Relaxed structures: amorphous Si0.9Ca0.1O1.9 on GaN

The learned potential PET-MAD made the insulator by melting and quenching. DFT then relaxed each cell, the stacks only partly.

A periodic stack with two interfaces, and hydrogen caps where the channel is cut (Ca4Ga120H18N120O87Si37), relaxed in r2SCAN:
386
Lattice="9.5674 5.5237 0 -9.5674 5.5237 0 0 0 47.1283" pbc="T T T"
Ga 6.342 5.516 0.009
Ga 4.591 8.326 0
Ga 3.225 5.455 0.071
Ga 0.145 5.626 0.109
Ga -1.545 8.248 0.062
Ga -3.152 5.542 0.255
N -1.524 4.619 0.544
N -6.488 7.286 0.49
N -0.088 1.78 0.567
N 4.815 4.469 0.594
N 6.274 7.384 0.599
N -1.614 10.111 0.584
N -4.739 4.647 0.66
N 1.622 4.561 0.688
N -3.158 7.368 0.684
N 1.547 10.077 0.66
N 3.187 7.234 0.758
N 0.012 7.427 0.782
Ga -6.405 7.348 2.506
Ga -0.011 1.827 2.55
Ga -4.796 4.605 2.619
Ga -1.573 4.595 2.589
Ga 1.607 4.595 2.619
Ga 4.789 4.584 2.571
Ga -3.185 7.383 2.636
Ga 3.18 7.354 2.638
Ga 6.356 7.37 2.556
Ga -1.589 10.128 2.569
Ga 1.589 10.117 2.576
Ga 0.008 7.385 2.653
N 0 0 3.237
N -4.784 2.762 3.237
N -1.595 2.762 3.237
N 1.595 2.762 3.237
N 4.784 2.762 3.237
N -6.378 5.524 3.237
N -3.189 5.524 3.237
N 0 5.524 3.237
N 3.189 5.524 3.237
N 6.378 5.524 3.237
N -1.595 8.286 3.237
N 1.595 8.286 3.237
Ga 0 0 5.194
Ga -4.784 2.762 5.194
Ga -1.595 2.762 5.194
Ga 1.595 2.762 5.194
Ga 4.784 2.762 5.194
Ga -6.378 5.524 5.194
Ga -3.189 5.524 5.194
Ga 0 5.524 5.194
Ga 3.189 5.524 5.194
Ga 6.378 5.524 5.194
Ga -1.595 8.286 5.194
Ga 1.595 8.286 5.194
N -3.189 1.841 5.835
N 0 1.841 5.835
N 3.189 1.841 5.835
N -7.973 4.603 5.835
N -4.784 4.603 5.835
N -1.595 4.603 5.835
N 1.595 4.603 5.835
N 4.784 4.603 5.835
N 7.973 4.603 5.835
N -3.189 7.365 5.835
N 0 7.365 5.835
N 3.189 7.365 5.835
Ga -3.189 1.841 7.792
Ga 0 1.841 7.792
Ga 3.189 1.841 7.792
Ga -7.973 4.603 7.792
Ga -4.784 4.603 7.792
Ga -1.595 4.603 7.792
Ga 1.595 4.603 7.792
Ga 4.784 4.603 7.792
Ga 7.973 4.603 7.792
Ga -3.189 7.365 7.792
Ga 0 7.365 7.792
Ga 3.189 7.365 7.792
N 0 0 8.432
N -4.784 2.762 8.432
N -1.595 2.762 8.432
N 1.595 2.762 8.432
N 4.784 2.762 8.432
N -6.378 5.524 8.432
N -3.189 5.524 8.432
N 0 5.524 8.432
N 3.189 5.524 8.432
N 6.378 5.524 8.432
N -1.595 8.286 8.432
N 1.595 8.286 8.432
Ga 0 0 10.389
Ga -4.784 2.762 10.389
Ga -1.595 2.762 10.389
Ga 1.595 2.762 10.389
Ga 4.784 2.762 10.389
Ga -6.378 5.524 10.389
Ga -3.189 5.524 10.389
Ga 0 5.524 10.389
Ga 3.189 5.524 10.389
Ga 6.378 5.524 10.389
Ga -1.595 8.286 10.389
Ga 1.595 8.286 10.389
N -3.189 1.841 11.029
N 0 1.841 11.029
N 3.189 1.841 11.029
N -7.973 4.603 11.029
N -4.784 4.603 11.029
N -1.595 4.603 11.029
N 1.595 4.603 11.029
N 4.784 4.603 11.029
N 7.973 4.603 11.029
N -3.189 7.365 11.029
N 0 7.365 11.029
N 3.189 7.365 11.029
H -3.189 1.841 12.049
H 0 1.841 12.049
H 3.189 1.841 12.049
H -7.973 4.603 12.049
H -1.595 4.603 12.049
H 4.784 4.603 12.049
H -3.189 7.365 12.049
H 0 7.365 12.049
H 3.189 7.365 12.049
H -3.189 1.841 16.009
H 0 1.841 16.009
H 3.189 1.841 16.009
H -7.973 4.603 16.009
H -1.595 4.603 16.009
H 4.784 4.603 16.009
H -3.189 7.365 16.009
H 0 7.365 16.009
H 3.189 7.365 16.009
N -3.189 1.841 17.029
N 0 1.841 17.029
N 3.189 1.841 17.029
N -7.973 4.603 17.029
N -4.784 4.603 17.029
N -1.595 4.603 17.029
N 1.595 4.603 17.029
N 4.784 4.603 17.029
N 7.973 4.603 17.029
N -3.189 7.365 17.029
N 0 7.365 17.029
N 3.189 7.365 17.029
Ga 0 0 17.669
Ga -4.784 2.762 17.669
Ga -1.595 2.762 17.669
Ga 1.595 2.762 17.669
Ga 4.784 2.762 17.669
Ga -6.378 5.524 17.669
Ga -3.189 5.524 17.669
Ga 0 5.524 17.669
Ga 3.189 5.524 17.669
Ga 6.378 5.524 17.669
Ga -1.595 8.286 17.669
Ga 1.595 8.286 17.669
N 0 0 19.626
N -4.784 2.762 19.626
N -1.595 2.762 19.626
N 1.595 2.762 19.626
N 4.784 2.762 19.626
N -6.378 5.524 19.626
N -3.189 5.524 19.626
N 0 5.524 19.626
N 3.189 5.524 19.626
N 6.378 5.524 19.626
N -1.595 8.286 19.626
N 1.595 8.286 19.626
Ga -3.189 1.841 20.266
Ga 0 1.841 20.266
Ga 3.189 1.841 20.266
Ga -7.973 4.603 20.266
Ga -4.784 4.603 20.266
Ga -1.595 4.603 20.266
Ga 1.595 4.603 20.266
Ga 4.784 4.603 20.266
Ga 7.973 4.603 20.266
Ga -3.189 7.365 20.266
Ga 0 7.365 20.266
Ga 3.189 7.365 20.266
N -3.189 1.841 22.223
N 0 1.841 22.223
N 3.189 1.841 22.223
N -7.973 4.603 22.223
N -4.784 4.603 22.223
N -1.595 4.603 22.223
N 1.595 4.603 22.223
N 4.784 4.603 22.223
N 7.973 4.603 22.223
N -3.189 7.365 22.223
N 0 7.365 22.223
N 3.189 7.365 22.223
Ga 0 0 22.863
Ga -4.784 2.762 22.863
Ga -1.595 2.762 22.863
Ga 1.595 2.762 22.863
Ga 4.784 2.762 22.863
Ga -6.378 5.524 22.863
Ga -3.189 5.524 22.863
Ga 0 5.524 22.863
Ga 3.189 5.524 22.863
Ga 6.378 5.524 22.863
Ga -1.595 8.286 22.863
Ga 1.595 8.286 22.863
N 0 0 24.82
N -4.784 2.762 24.82
N -1.595 2.762 24.82
N 1.595 2.762 24.82
N 4.784 2.762 24.82
N -6.378 5.524 24.82
N -3.189 5.524 24.82
N 0 5.524 24.82
N 3.189 5.524 24.82
N 6.378 5.524 24.82
N -1.595 8.286 24.82
N 1.595 8.286 24.82
Ga 0.009 1.844 25.445
Ga -1.606 4.602 25.428
Ga 1.603 4.6 25.448
Ga 0.001 7.37 25.429
Ga 3.186 1.848 25.485
Ga -7.969 4.614 25.518
Ga -4.785 4.62 25.506
Ga 4.797 4.603 25.486
Ga 7.972 4.615 25.458
Ga -3.182 7.376 25.485
Ga 3.19 7.377 25.463
Ga 6.372 7.355 25.472
N 0.017 1.874 27.375
N 3.174 1.89 27.415
N -1.619 4.586 27.367
N 1.627 4.636 27.372
N 4.822 4.632 27.441
N 7.985 4.654 27.361
N -3.135 7.421 27.441
N 0.019 7.363 27.357
N 3.201 7.434 27.423
N 6.375 7.364 27.448
N -4.775 4.676 27.468
N -7.962 4.623 27.561
Ga -1.582 2.755 27.888
Ga 0.004 5.505 27.92
Ga 3.22 5.555 27.994
Ga 1.569 8.266 28.009
Ga -1.526 8.365 28.022
Ga -0.033 0.034 28.12
Ga -4.765 2.819 28.08
Ga 1.583 2.81 28.076
Ga 4.795 2.786 28.072
Ga -3.156 5.579 28.087
Ga 6.415 5.508 28.152
Ga -6.356 5.614 28.188
O -0.746 8.856 29.631
O -0.195 5.472 29.695
O -0.231 0.591 29.832
O 1.221 3.035 29.831
O 3.304 5.802 29.775
O -4.664 2.939 29.88
O -2.832 5.701 29.88
O -4.793 8.198 29.868
O 6.761 5.444 29.95
O -6.301 5.979 29.977
O 1.356 7.555 30.309
O -2.134 2.347 30.544
Si -1.435 5.709 30.665
Si 7.97 6.259 30.652
Si -5.615 7.191 30.807
Si 2.305 6.296 30.894
Si -0.074 8.208 30.918
Si -3.66 2.754 31.094
Si 1.599 3.383 31.333
O -1.059 7.068 31.526
O 1.639 5 31.595
O 2.917 2.545 31.732
O -1.5 4.551 31.789
O -4.648 6.568 31.971
O 5.644 6.977 32.041
O 0.304 9.227 32.127
O -3.964 3.971 32.158
O 8.4 5.889 32.22
O 3.025 7.012 32.152
O 0.506 3.014 32.523
Si -4.378 5.322 32.896
Si 4.364 6.656 32.932
Si -0.671 3.972 33.015
Si -0.115 10.498 33.048
O 4.532 5.134 33.478
O -8.3 5.698 33.612
O -5.643 5.018 33.923
O -0.398 5.337 33.92
O -1.615 3.102 34.049
O -3.169 5.821 33.954
O 4.277 7.62 34.233
O -0.909 9.94 34.397
Si -7.055 5.508 34.668
Si -1.687 5.967 34.651
O 6.143 3.586 34.982
Si 4.889 4.616 34.954
O -1.395 7.464 35.168
Si -1.85 9.031 35.327
O 3.562 3.92 35.548
O -6.253 6.83 35.454
Si -1.964 3.351 35.597
Si 4.851 7.42 35.703
O -3.503 2.968 35.92
O -7.461 4.595 35.886
O 5.337 5.89 35.884
O -1.969 4.969 35.955
Ca -4.435 5.32 36.151
Si 3.147 2.63 36.401
O -0.996 2.523 36.547
O 3.721 7.891 36.722
Ca 1.305 8.091 36.656
O 1.605 2.531 36.849
O -1.609 9.376 36.909
O 1.41 5.981 37.062
Si 0.196 2.725 37.608
O 4.137 2.583 37.726
O -5.138 4.622 38.016
Si 3.787 8.689 38.193
O 0.085 4.106 38.386
Si 1.331 5.204 38.417
Si -1.452 9.036 38.497
O 0.094 1.445 38.606
O -0.208 7.993 38.593
O 2.256 8.867 38.569
Ca -7.263 5.559 38.693
O 2.608 4.286 38.786
O 5.09 4.979 38.94
Si 4.069 3.698 39.014
O 4.616 7.651 39.086
O 7.005 6.775 39.276
O -2.702 8.372 39.252
O -0.896 10.309 39.336
Si -1.053 0.838 39.606
Si 5.451 6.412 39.624
O 1.159 6.093 39.77
Si 0.249 7.365 40.063
O 4.166 2.976 40.436
O -6.414 6.067 40.562
O -1.136 6.913 40.754
Si -2.563 7.716 40.814
O -3.744 6.613 40.931
O 1.02 8.429 41.023
O -0.599 1.334 41.055
O 5.216 6.424 41.211
Si -5.314 7.008 41.161
O -2.53 8.834 41.93
O 2.989 7.448 42.476
Si 1.625 8.308 42.515
Si -0.475 1.696 42.611
Si 4.367 6.596 42.565
O -5.449 7.147 42.803
O -0.524 3.263 42.956
O 4.027 5.071 42.994
O 0.905 1.093 43.172
O 1.89 9.748 43.191
O 7.829 6.465 43.323
O 0.375 7.692 43.372
O 1.497 4.831 43.571
O 5.342 7.326 43.639
Ca -1.886 9.594 43.793
Si 0.117 4.182 44.136
Si -8.111 5.445 44.142
Si 2.993 4.702 44.181
O -0.867 5.483 44.375
Si 6.7 6.967 44.434
Si -5.717 7.287 44.358
O 3.084 3.153 44.674
Si -0.224 6.956 44.671
O -6.781 6.09 44.906
O 0.308 10.603 45.225
O -2.35 2.69 45.284
O 6.545 5.573 45.278
O -1.362 7.941 45.315
O 3.387 5.629 45.408
O -4.487 7.279 45.401
O 0.387 3.422 45.541
O 0.955 6.693 45.751
O 3.219 9.064 45.984
Ga -1.651 2.756 47.001
Ga 1.448 2.794 47.042
Ga -6.425 5.293 46.956
Ga 1.727 8.204 47.041
Ga -4.802 8.123 47.081
Ga 0.013 10.969 47.087

A periodic stack with two interfaces, and hydrogen caps where the channel is cut (Ca4Ga120H18N120O87Si37), relaxed in r2SCAN:
386
Lattice="9.5674 5.5237 0 -9.5674 5.5237 0 0 0 46.7335" pbc="T T T"
Ga 1.605 2.788 0.01
Ga -6.348 5.513 0.018
Ga 3.198 5.473 0.015
Ga -4.779 8.249 0.048
Ga 0.045 5.501 0.062
Ga 4.73 8.243 0.137
Ga -1.58 2.72 0.289
N -1.56 10.078 0.507
N 0.018 1.792 0.619
N 3.175 1.84 0.65
N -1.587 4.57 0.631
N -3.172 7.267 0.557
N 6.386 7.311 0.633
N 1.608 10.107 0.574
N -4.784 4.577 0.708
N 1.609 4.59 0.709
N 4.807 4.565 0.714
N -0.017 7.347 0.691
N 3.145 7.309 0.669
Ga -3.18 7.353 2.546
Ga -1.586 10.115 2.518
Ga 1.595 10.121 2.548
Ga 0.021 1.823 2.603
Ga 3.19 1.845 2.59
Ga -4.783 4.611 2.616
Ga -1.596 4.62 2.612
Ga 1.602 4.606 2.614
Ga 4.783 4.6 2.61
Ga 6.367 7.345 2.62
Ga -0.003 7.372 2.595
Ga 3.167 7.352 2.599
N 0 0 3.237
N -4.784 2.762 3.237
N -1.595 2.762 3.237
N 1.595 2.762 3.237
N 4.784 2.762 3.237
N -6.378 5.524 3.237
N -3.189 5.524 3.237
N 0 5.524 3.237
N 3.189 5.524 3.237
N 6.378 5.524 3.237
N -1.595 8.286 3.237
N 1.595 8.286 3.237
Ga 0 0 5.194
Ga -4.784 2.762 5.194
Ga -1.595 2.762 5.194
Ga 1.595 2.762 5.194
Ga 4.784 2.762 5.194
Ga -6.378 5.524 5.194
Ga -3.189 5.524 5.194
Ga 0 5.524 5.194
Ga 3.189 5.524 5.194
Ga 6.378 5.524 5.194
Ga -1.595 8.286 5.194
Ga 1.595 8.286 5.194
N -3.189 1.841 5.835
N 0 1.841 5.835
N 3.189 1.841 5.835
N -7.973 4.603 5.835
N -4.784 4.603 5.835
N -1.595 4.603 5.835
N 1.595 4.603 5.835
N 4.784 4.603 5.835
N 7.973 4.603 5.835
N -3.189 7.365 5.835
N 0 7.365 5.835
N 3.189 7.365 5.835
Ga -3.189 1.841 7.792
Ga 0 1.841 7.792
Ga 3.189 1.841 7.792
Ga -7.973 4.603 7.792
Ga -4.784 4.603 7.792
Ga -1.595 4.603 7.792
Ga 1.595 4.603 7.792
Ga 4.784 4.603 7.792
Ga 7.973 4.603 7.792
Ga -3.189 7.365 7.792
Ga 0 7.365 7.792
Ga 3.189 7.365 7.792
N 0 0 8.432
N -4.784 2.762 8.432
N -1.595 2.762 8.432
N 1.595 2.762 8.432
N 4.784 2.762 8.432
N -6.378 5.524 8.432
N -3.189 5.524 8.432
N 0 5.524 8.432
N 3.189 5.524 8.432
N 6.378 5.524 8.432
N -1.595 8.286 8.432
N 1.595 8.286 8.432
Ga 0 0 10.389
Ga -4.784 2.762 10.389
Ga -1.595 2.762 10.389
Ga 1.595 2.762 10.389
Ga 4.784 2.762 10.389
Ga -6.378 5.524 10.389
Ga -3.189 5.524 10.389
Ga 0 5.524 10.389
Ga 3.189 5.524 10.389
Ga 6.378 5.524 10.389
Ga -1.595 8.286 10.389
Ga 1.595 8.286 10.389
N -3.189 1.841 11.029
N 0 1.841 11.029
N 3.189 1.841 11.029
N -7.973 4.603 11.029
N -4.784 4.603 11.029
N -1.595 4.603 11.029
N 1.595 4.603 11.029
N 4.784 4.603 11.029
N 7.973 4.603 11.029
N -3.189 7.365 11.029
N 0 7.365 11.029
N 3.189 7.365 11.029
H -3.189 1.841 12.049
H 0 1.841 12.049
H 3.189 1.841 12.049
H -7.973 4.603 12.049
H -1.595 4.603 12.049
H 4.784 4.603 12.049
H -3.189 7.365 12.049
H 0 7.365 12.049
H 3.189 7.365 12.049
H -3.189 1.841 16.009
H 0 1.841 16.009
H 3.189 1.841 16.009
H -7.973 4.603 16.009
H -1.595 4.603 16.009
H 4.784 4.603 16.009
H -3.189 7.365 16.009
H 0 7.365 16.009
H 3.189 7.365 16.009
N -3.189 1.841 17.029
N 0 1.841 17.029
N 3.189 1.841 17.029
N -7.973 4.603 17.029
N -4.784 4.603 17.029
N -1.595 4.603 17.029
N 1.595 4.603 17.029
N 4.784 4.603 17.029
N 7.973 4.603 17.029
N -3.189 7.365 17.029
N 0 7.365 17.029
N 3.189 7.365 17.029
Ga 0 0 17.669
Ga -4.784 2.762 17.669
Ga -1.595 2.762 17.669
Ga 1.595 2.762 17.669
Ga 4.784 2.762 17.669
Ga -6.378 5.524 17.669
Ga -3.189 5.524 17.669
Ga 0 5.524 17.669
Ga 3.189 5.524 17.669
Ga 6.378 5.524 17.669
Ga -1.595 8.286 17.669
Ga 1.595 8.286 17.669
N 0 0 19.626
N -4.784 2.762 19.626
N -1.595 2.762 19.626
N 1.595 2.762 19.626
N 4.784 2.762 19.626
N -6.378 5.524 19.626
N -3.189 5.524 19.626
N 0 5.524 19.626
N 3.189 5.524 19.626
N 6.378 5.524 19.626
N -1.595 8.286 19.626
N 1.595 8.286 19.626
Ga -3.189 1.841 20.266
Ga 0 1.841 20.266
Ga 3.189 1.841 20.266
Ga -7.973 4.603 20.266
Ga -4.784 4.603 20.266
Ga -1.595 4.603 20.266
Ga 1.595 4.603 20.266
Ga 4.784 4.603 20.266
Ga 7.973 4.603 20.266
Ga -3.189 7.365 20.266
Ga 0 7.365 20.266
Ga 3.189 7.365 20.266
N -3.189 1.841 22.223
N 0 1.841 22.223
N 3.189 1.841 22.223
N -7.973 4.603 22.223
N -4.784 4.603 22.223
N -1.595 4.603 22.223
N 1.595 4.603 22.223
N 4.784 4.603 22.223
N 7.973 4.603 22.223
N -3.189 7.365 22.223
N 0 7.365 22.223
N 3.189 7.365 22.223
Ga 0 0 22.863
Ga -4.784 2.762 22.863
Ga -1.595 2.762 22.863
Ga 1.595 2.762 22.863
Ga 4.784 2.762 22.863
Ga -6.378 5.524 22.863
Ga -3.189 5.524 22.863
Ga 0 5.524 22.863
Ga 3.189 5.524 22.863
Ga 6.378 5.524 22.863
Ga -1.595 8.286 22.863
Ga 1.595 8.286 22.863
N 0 0 24.82
N -4.784 2.762 24.82
N -1.595 2.762 24.82
N 1.595 2.762 24.82
N 4.784 2.762 24.82
N -6.378 5.524 24.82
N -3.189 5.524 24.82
N 0 5.524 24.82
N 3.189 5.524 24.82
N 6.378 5.524 24.82
N -1.595 8.286 24.82
N 1.595 8.286 24.82
Ga -0.001 1.825 25.447
Ga -7.968 4.609 25.45
Ga 4.776 4.613 25.438
Ga -6.377 7.362 25.45
Ga -3.192 7.366 25.418
Ga -3.197 1.846 25.457
Ga -4.786 4.603 25.471
Ga -1.574 4.628 25.453
Ga 1.595 4.615 25.497
Ga 7.976 4.606 25.461
Ga 0.006 7.36 25.482
Ga 3.182 7.384 25.56
N -3.214 7.384 27.32
N -0.03 1.787 27.395
N -3.182 1.863 27.444
N 3.195 1.864 27.384
N -4.767 4.626 27.402
N 7.956 4.615 27.45
N -7.95 4.666 27.367
N -1.509 4.675 27.39
N 4.781 4.676 27.362
N 0 7.39 27.42
N 1.621 4.627 27.459
N 3.162 7.46 27.638
Ga -1.569 2.828 27.892
Ga 1.597 2.753 27.968
Ga 4.792 2.796 27.955
Ga 6.362 5.539 27.951
Ga -6.351 5.561 28.046
Ga -3.169 5.583 27.963
Ga -1.649 8.251 28.006
Ga 0.014 10.964 28.087
Ga -4.733 2.849 28.206
Ga 0.09 5.6 28.205
Ga 3.196 5.555 28.176
Ga 1.472 8.426 28.159
O 0.488 9.353 29.619
O 1.218 2.473 29.719
O 4.892 2.99 29.718
O -2.947 5.482 29.748
O -1.351 3.335 29.833
O -6.456 5.411 29.817
O -1.835 8.195 29.787
O -3.989 3.014 29.904
O 3.598 5.347 29.931
O 0.732 5.989 29.938
O -1.015 0.889 30.13
Si -0.174 2.313 30.441
Si -2.861 4.042 30.404
O 6.136 5.285 30.423
Si 4.659 4.32 30.564
Si -0.653 8.765 30.688
Si 7.51 5.693 31.232
Si -6.543 5.399 31.404
Si 0.719 6.335 31.532
O -1.271 9.903 31.696
O -6.444 3.813 31.821
O -0.119 7.705 31.757
O 0.11 2.496 31.994
O 4.264 3.794 32.029
O -2.594 4.175 31.967
O -8.011 5.862 31.985
O -5.487 6.472 32.036
O 2.157 6.82 32.222
O -0.082 5.154 32.343
O 7.331 6.635 32.536
Si 1.147 1.587 32.923
Si 4.048 2.368 32.898
Si 2.799 8.169 32.898
Si -1.471 4.637 33.033
O 2.443 2.404 33.396
O 4.171 7.988 33.846
Si -1.481 1.702 33.898
O -2.052 5.875 33.919
O 0.047 1.138 34.048
O -1.422 3.319 34.007
O -4.421 7.989 34.008
O 2.016 8.836 34.223
Ca 6.557 3.825 34.786
O 7.196 6.563 35.102
Si 3.455 8.886 35.058
O -5.523 4.857 35.324
O 0.073 5.71 35.354
Si -1.462 6.204 35.371
O -1.502 7.784 35.836
O 2.532 6.062 36.149
O 3.559 8.289 36.547
O -2.267 5.511 36.566
Si 6.694 6.964 36.619
O -5.23 7.106 36.62
Si 1.013 5.889 36.668
O -2.919 3.033 36.787
O 6.007 3.687 36.82
Si -5.543 5.554 36.802
O 5.22 6.34 36.801
Si 3.672 6.757 37.076
Si 4.752 2.95 37.408
Si -0.942 8.114 37.385
O -0.672 9.685 37.442
O -6.968 5.285 37.51
O 0.391 7.193 37.461
O 3.477 3.926 37.574
Si -2.903 4.432 37.553
O 0.905 4.598 37.594
O 7.802 6.471 37.661
O 1.671 2.14 37.915
O -4.427 4.905 37.864
Si 2.033 3.67 38.322
Si 8.646 5.379 38.477
O 3.213 6.595 38.595
Si -7.595 6.267 38.658
O -1.833 7.811 38.719
O -2.073 4.415 38.945
O -4.477 7.893 38.932
O -9.067 5.758 39.072
Si -3.104 7.808 39.725
O 2.071 3.881 39.873
O 7.835 5.142 39.871
O -6.669 6.266 39.956
Si 3.598 6.708 40.183
Si -1.782 5.164 40.347
O 4.576 5.386 40.455
O -2.887 6.38 40.502
O 4.315 8.081 40.452
Ca -5.14 4.69 40.568
O -0.251 5.522 40.612
O -3.345 8.785 41.02
O 2.225 6.504 41.056
O -1.389 1.93 41.327
Ca 2.894 2.574 41.335
Si 8.057 5.834 41.327
Si 5.505 4.668 41.525
O -2.384 4.281 41.561
Si 0.943 5.813 41.712
O 6.688 5.552 42.114
O -0.3 10.75 42.178
Si -1.918 2.993 42.423
O 1.383 4.451 42.547
O -5.343 6.728 42.577
O 0.195 6.865 42.735
O 1.119 1.877 42.793
O 4.624 4.211 42.809
O -5.039 4.301 42.972
O -7.466 5.055 42.967
O -3.158 2.58 43.339
Si -8.836 5.845 43.267
Si -6.007 5.551 43.445
O -0.814 3.41 43.52
Ca -3.332 7.224 43.467
Si 0.796 3.316 43.571
Si -4.1 3.64 44.121
Si 0.088 7.127 44.344
Si 4.768 4.512 44.431
O 0.166 0.265 44.762
O -3.275 4.912 44.821
O -1.414 7.765 44.756
O 6.093 5.329 44.878
O 1.222 8.126 44.911
O 5.002 2.958 44.962
O 1.445 3.118 44.987
O 3.424 5.196 44.968
O 0.141 5.65 45.001
O -5.991 5.829 45.01
O 4.55 8.331 45.103
Ga -1.573 8.196 46.617
Ga 0.042 11.016 46.568
Ga -3.217 5.396 46.653
Ga 6.366 5.459 46.675
Ga 1.58 8.239 46.694
